Relaxed structures: P4/nmm Ta2Se(001) on Fm-3m TaN(100)

8 cells of Ta2Se(001) on 9 of TaN(100), with [1-10] along [011]; the film is strained by −2.2% and −2.2% in the plane and +2.5% along its normal. The learned potential PET-MAD placed the film on the substrate, for up to three pairs of terminations. DFT then relaxed up to 6 Å on each side of the interface, with the rest of the substrate held and the rest of the film rigid, and the same atoms of each slab alone.

The interface (54 N, 32 Se and 118 Ta atoms), relaxed in r2SCAN+rVV10:
204
Lattice="9.3095 0 0 0 9.3095 0 0 0 44.8" pbc="T T F"
N 2.826 3.003 6.548
N 5.929 3.003 6.548
N 9.032 3.003 6.548
N 2.826 6.106 6.548
N 5.929 6.106 6.548
N 9.032 6.106 6.548
N 2.826 9.209 6.548
N 5.929 9.209 6.548
N 9.032 9.209 6.548
Ta 1.272 1.448 6.909
Ta 4.376 1.448 6.909
Ta 7.479 1.448 6.909
Ta 1.272 4.551 6.909
Ta 4.376 4.551 6.909
Ta 7.479 4.551 6.909
Ta 1.272 7.654 6.909
Ta 4.376 7.654 6.909
Ta 7.479 7.654 6.909
Ta 2.865 3.025 8.834
Ta 5.969 3.025 8.834
Ta 9.072 3.025 8.834
Ta 2.865 6.128 8.834
Ta 5.969 6.128 8.834
Ta 9.072 6.128 8.834
Ta 2.865 9.231 8.834
Ta 5.969 9.231 8.834
Ta 9.072 9.231 8.834
N 1.314 1.476 9.085
N 4.418 1.476 9.085
N 7.521 1.476 9.085
N 1.314 4.58 9.085
N 4.418 4.58 9.085
N 7.521 4.58 9.085
N 1.314 7.683 9.085
N 4.418 7.683 9.085
N 7.521 7.683 9.085
N 2.802 3.011 11.089
N 5.905 3.011 11.089
N 9.009 3.011 11.089
N 2.802 6.114 11.089
N 5.905 6.114 11.089
N 9.009 6.114 11.089
N 2.802 9.217 11.089
N 5.905 9.217 11.089
N 9.009 9.217 11.089
Ta 1.259 1.462 11.3
Ta 4.362 1.462 11.3
Ta 7.465 1.462 11.3
Ta 1.259 4.565 11.3
Ta 4.362 4.565 11.3
Ta 7.465 4.565 11.3
Ta 1.259 7.668 11.3
Ta 4.362 7.668 11.3
Ta 7.465 7.668 11.3
Ta 0.005 0.165 13.259
Ta 3.105 0.164 13.26
Ta 6.202 0.165 13.257
Ta 0.002 3.266 13.26
Ta 3.106 3.27 13.264
Ta 6.202 3.273 13.262
Ta 0 6.368 13.258
Ta 3.109 6.364 13.261
Ta 6.203 6.365 13.264
N 1.546 1.714 13.576
N 4.645 1.709 13.585
N 7.744 1.713 13.568
N 1.544 4.809 13.585
N 4.642 4.81 13.61
N 7.747 4.812 13.58
N 1.546 7.911 13.569
N 4.643 7.916 13.581
N 7.749 7.915 13.559
N 6.158 0.092 15.541
N 9.24 0.103 15.539
N 9.236 6.326 15.54
N 3.017 0.101 15.561
N 3.037 3.204 15.596
N 6.144 3.205 15.587
N 9.233 3.193 15.557
N 3.036 6.316 15.587
N 6.141 6.31 15.578
Ta 4.597 1.607 15.82
Ta 7.675 1.639 15.793
Ta 1.479 1.661 15.805
Ta 1.441 4.768 15.82
Ta 4.586 4.755 15.833
Ta 7.73 4.76 15.819
Ta 1.472 7.849 15.795
Ta 4.593 7.897 15.82
Ta 7.689 7.855 15.789
Ta 9.278 0.119 17.731
Ta 6.144 6.311 17.748
Ta 3.024 0.125 17.797
Ta 6.2 0.132 17.81
Ta 9.289 3.172 17.799
Ta 3.11 3.255 17.757
Ta 6.151 3.275 17.753
Ta 3.109 6.3 17.753
Ta 9.278 6.351 17.809
N 1.549 1.694 18.041
N 7.705 1.701 18.01
N 1.543 7.857 18.013
N 7.707 7.867 17.994
N 4.622 1.674 18.06
N 1.515 4.773 18.059
N 7.744 4.778 18.053
N 4.618 7.9 18.058
N 4.627 4.783 18.177
Se 6.822 0.067 20.6
Se 9.24 6.958 20.599
Se 2.308 0.063 20.685
Se 9.238 2.447 20.674
Se 6.89 4.705 20.942
Se 4.573 7.024 20.944
Se 4.572 2.392 20.963
Se 2.26 4.706 20.959
Ta 9.204 0.034 21.879
Ta 4.598 0.049 22.137
Ta 2.183 2.321 22.114
Ta 6.969 2.301 22.097
Ta 9.225 4.729 22.133
Ta 2.166 7.099 22.097
Ta 6.986 7.118 22.071
Ta 4.581 4.714 22.195
Ta 2.233 0.052 23.753
Ta 6.923 0.051 23.766
Ta 4.578 2.373 23.781
Ta 9.229 2.365 23.755
Ta 2.241 4.711 23.78
Ta 6.91 4.711 23.775
Ta 4.579 7.042 23.775
Ta 9.229 7.055 23.765
Ta 4.577 0.054 25.314
Ta 9.232 0.054 25.314
Ta 2.249 2.381 25.314
Ta 6.904 2.381 25.314
Ta 4.577 4.708 25.314
Ta 9.232 4.708 25.314
Ta 2.249 7.036 25.314
Ta 6.904 7.036 25.314
Ta 2.249 0.055 26.978
Ta 6.904 0.055 26.978
Ta 4.577 2.382 26.978
Ta 9.231 2.382 26.978
Ta 2.249 4.71 26.978
Ta 6.904 4.71 26.978
Ta 4.577 7.037 26.978
Ta 9.231 7.037 26.978
Se 4.576 0.053 28.242
Se 9.231 0.053 28.242
Se 2.249 2.381 28.242
Se 6.904 2.381 28.242
Se 4.576 4.708 28.242
Se 9.231 4.708 28.242
Se 2.249 7.035 28.242
Se 6.904 7.035 28.242
Se 2.249 0.054 31.071
Se 6.904 0.054 31.071
Se 4.577 2.381 31.071
Se 9.231 2.381 31.071
Se 2.249 4.708 31.071
Se 6.904 4.708 31.071
Se 4.577 7.036 31.071
Se 9.231 7.036 31.071
Ta 4.577 0.054 32.334
Ta 9.232 0.054 32.334
Ta 2.25 2.382 32.334
Ta 6.905 2.382 32.334
Ta 4.577 4.709 32.334
Ta 9.232 4.709 32.334
Ta 2.25 7.036 32.334
Ta 6.905 7.036 32.334
Ta 2.25 0.054 33.998
Ta 6.905 0.054 33.998
Ta 4.577 2.381 33.998
Ta 9.232 2.381 33.998
Ta 2.25 4.709 33.998
Ta 6.905 4.709 33.998
Ta 4.577 7.036 33.998
Ta 9.232 7.036 33.998
Ta 4.578 0.054 35.543
Ta 9.233 0.054 35.543
Ta 2.251 2.381 35.543
Ta 6.905 2.381 35.543
Ta 4.578 4.709 35.543
Ta 9.233 4.709 35.543
Ta 2.251 7.036 35.543
Ta 6.905 7.036 35.543
Ta 2.247 0.053 37.182
Ta 6.902 0.053 37.182
Ta 4.575 2.381 37.182
Ta 9.229 2.381 37.182
Ta 2.247 4.708 37.182
Ta 6.902 4.708 37.182
Ta 4.575 7.035 37.182
Ta 9.229 7.035 37.182
Se 4.575 0.056 38.433
Se 9.229 0.056 38.433
Se 2.247 2.383 38.433
Se 6.902 2.383 38.433
Se 4.575 4.71 38.433
Se 9.229 4.71 38.433
Se 2.247 7.038 38.433
Se 6.902 7.038 38.433

The strained slab of P4/nmm Ta2Se(001) alone (32 Se and 64 Ta atoms), relaxed in r2SCAN+rVV10:
96
Lattice="9.3095 0 0 0 9.3095 0 0 0 30.72" pbc="T T F"
Se 4.423 2.221 6.58
Se 9.078 2.221 6.58
Se 2.095 4.549 6.58
Se 6.75 4.549 6.581
Se 4.423 6.876 6.58
Se 9.078 6.876 6.58
Se 2.095 9.204 6.58
Se 6.75 9.204 6.58
Ta 2.095 2.222 7.842
Ta 6.75 2.222 7.842
Ta 4.423 4.549 7.842
Ta 9.077 4.549 7.842
Ta 2.095 6.877 7.842
Ta 6.75 6.877 7.842
Ta 4.423 9.204 7.842
Ta 9.077 9.204 7.841
Ta 4.423 2.221 9.472
Ta 9.078 2.221 9.472
Ta 2.096 4.548 9.472
Ta 6.751 4.548 9.472
Ta 4.423 6.876 9.472
Ta 9.078 6.876 9.472
Ta 2.096 9.203 9.472
Ta 6.751 9.203 9.472
Ta 2.096 2.22 11.02
Ta 6.751 2.22 11.02
Ta 4.423 4.548 11.02
Ta 9.078 4.548 11.02
Ta 2.096 6.875 11.02
Ta 6.751 6.875 11.02
Ta 4.423 9.203 11.02
Ta 9.078 9.203 11.02
Ta 4.423 2.222 12.684
Ta 9.078 2.222 12.684
Ta 2.096 4.549 12.684
Ta 6.751 4.549 12.684
Ta 4.423 6.876 12.684
Ta 9.078 6.876 12.684
Ta 2.096 9.204 12.684
Ta 6.751 9.204 12.684
Se 2.096 2.22 13.948
Se 6.75 2.22 13.948
Se 4.423 4.547 13.948
Se 9.078 4.547 13.948
Se 2.096 6.875 13.948
Se 6.75 6.875 13.948
Se 4.423 9.202 13.948
Se 9.078 9.202 13.948
Se 4.423 2.22 16.777
Se 9.078 2.22 16.777
Se 2.096 4.548 16.777
Se 6.75 4.548 16.777
Se 4.423 6.875 16.777
Se 9.078 6.875 16.777
Se 2.096 9.203 16.777
Se 6.75 9.203 16.777
Ta 2.097 2.221 18.04
Ta 6.751 2.221 18.04
Ta 4.424 4.549 18.04
Ta 9.079 4.549 18.04
Ta 2.097 6.876 18.04
Ta 6.751 6.876 18.04
Ta 4.424 9.203 18.04
Ta 9.079 9.203 18.04
Ta 4.424 2.221 19.704
Ta 9.079 2.221 19.704
Ta 2.097 4.548 19.704
Ta 6.752 4.548 19.704
Ta 4.424 6.876 19.704
Ta 9.079 6.876 19.704
Ta 2.097 9.203 19.704
Ta 6.752 9.203 19.704
Ta 2.097 2.221 21.249
Ta 6.752 2.221 21.249
Ta 4.425 4.548 21.249
Ta 9.079 4.548 21.249
Ta 2.097 6.876 21.249
Ta 6.752 6.876 21.249
Ta 4.425 9.203 21.249
Ta 9.079 9.203 21.249
Ta 4.421 2.22 22.888
Ta 9.076 2.22 22.888
Ta 2.094 4.548 22.888
Ta 6.749 4.548 22.888
Ta 4.421 6.875 22.888
Ta 9.076 6.875 22.888
Ta 2.094 9.202 22.888
Ta 6.749 9.202 22.888
Se 2.094 2.223 24.139
Se 6.749 2.223 24.139
Se 4.421 4.55 24.139
Se 9.076 4.55 24.139
Se 2.094 6.878 24.139
Se 6.749 6.878 24.139
Se 4.421 9.205 24.139
Se 9.076 9.205 24.139
